Relaxed crystal structures

Ti2CuGa (Fm-3m), relaxed in r2SCAN:
{"group": "Fm-3m", "cell": {"a": 6.196}, "sites": [["Ti", "8c", 0.25, 0.25, 0.25], ["Cu", "4a", 0, 0, 0], ["Ga", "4b", 0.5, 0.5, 0.5]]}

ZrTi2Sb (P42/mmc), no spin, relaxed in r2SCAN:
{"group": "P4_2/mmc", "cell": {"a": 5.375, "c": 5.31}, "sites": [["Zr", "2e", 0, 0, 0.25], ["Ti", "4k", 0.2568, 0.5, 0.5], ["Sb", "2c", 0, 0.5, 0]]}
